Relaxed crystal structures

Hg3InI4 (Cmcm), relaxed in r2SCAN+rVV10:
{"group": "Cmcm", "cell": {"a": 7.968, "b": 12.701, "c": 12.036}, "sites": [["Hg", "4c", 0, 0.2165, 0.25], ["Hg", "8f", 0, 0.0852, 0.0682], ["In", "4c", 0, 0.5431, 0.25], ["I", "8f", 0, 0.338, 0.5618], ["I", "8g", 0.2355, 0.9032, 0.25]]}

Ag3InI6 (P21), relaxed in r2SCAN+rVV10:
{"group": "P2_1", "cell": {"a": 8.562, "b": 7.399, "c": 12.297, "beta": 107.26}, "sites": [["Ag", "2a", 0.0388, 0, 0.4132], ["Ag", "2a", 0.2172, 0.6492, 0.7854], ["Ag", "2a", 0.2555, 0.0266, 0.6889], ["In", "2a", 0.2748, 0.3302, 0.2021], ["I", "2a", 0.0471, 0.8039, 0.9265], ["I", "2a", 0.0947, 0.2783, 0.7788], ["I", "2a", 0.2186, 0.7185, 0.5572], ["I", "2a", 0.3129, 0.2169, 0.4215], ["I", "2a", 0.4103, 0.6693, 0.2333], ["I", "2a", 0.4485, 0.146, 0.0804]]}

Ag3InI6 (C2), relaxed in r2SCAN+rVV10:
{"group": "C2", "cell": {"a": 14.184, "b": 6.254, "c": 8.941, "beta": 109.16}, "sites": [["In", "2a", 0, 0, 0], ["Ag", "2b", 0, 0.0182, 0.5], ["Ag", "4c", 0.6783, -0.0208, 0.3444], ["I", "4c", 0.1702, 0.2383, 0.0726], ["I", "4c", 0.491, 0.231, 0.2426], ["I", "4c", 0.8315, 0.2766, 0.3869]]}

AgIn2I3 (Pnma), relaxed in r2SCAN+rVV10:
{"group": "Pnma", "cell": {"a": 9.727, "b": 4.676, "c": 19.291}, "sites": [["Ag", "4c", 0.1301, 0.25, 0.14], ["In", "4c", 0.0678, 0.25, 0.7161], ["In", "4c", 0.247, 0.25, 0.4696], ["I", "4c", 0.0092, 0.25, 0.9028], ["I", "4c", 0.2012, 0.25, 0.2813], ["I", "4c", 0.3909, 0.25, 0.0721]]}

AgIn2I3 (Pnma), relaxed in r2SCAN:
{"group": "Pnma", "cell": {"a": 9.869, "b": 4.727, "c": 19.616}, "sites": [["Ag", "4c", 0.1311, 0.25, 0.1394], ["In", "4c", 0.0715, 0.25, 0.72], ["In", "4c", 0.2446, 0.25, 0.4715], ["I", "4c", 0.0068, 0.25, 0.9017], ["I", "4c", 0.1972, 0.25, 0.2796], ["I", "4c", 0.3888, 0.25, 0.072]]}

CuInI4 (I-4), relaxed in r2SCAN+rVV10:
{"group": "I-4", "cell": {"a": 6.135, "c": 11.954}, "sites": [["Cu", "2a", 0, 0, 0], ["In", "2c", 0, 0.5, 0.25], ["I", "8g", 0.2612, 0.2397, 0.1187]]}

LaIn3I6 (P21/c), relaxed in r2SCAN+rVV10:
{"group": "P2_1/c", "cell": {"a": 7.987, "b": 9.091, "c": 13.626, "beta": 120.99}, "sites": [["La", "2a", 0, 0, 0], ["In", "2d", 0.5, 0, 0.5], ["In", "4e", 0.3131, 0.1081, 0.769], ["I", "4e", 0.0757, 0.0588, 0.2485], ["I", "4e", 0.2227, 0.6956, 0.0768], ["I", "4e", 0.3901, 0.1653, 0.0582]]}

CaInI3 (Cmcm), relaxed in r2SCAN+rVV10:
{"group": "Cmcm", "cell": {"a": 4.525, "b": 14.861, "c": 11.564}, "sites": [["Ca", "4a", 0, 0, 0], ["In", "4c", 0, 0.2573, 0.25], ["I", "4c", 0, 0.9261, 0.25], ["I", "8f", 0, 0.3609, 0.5542]]}
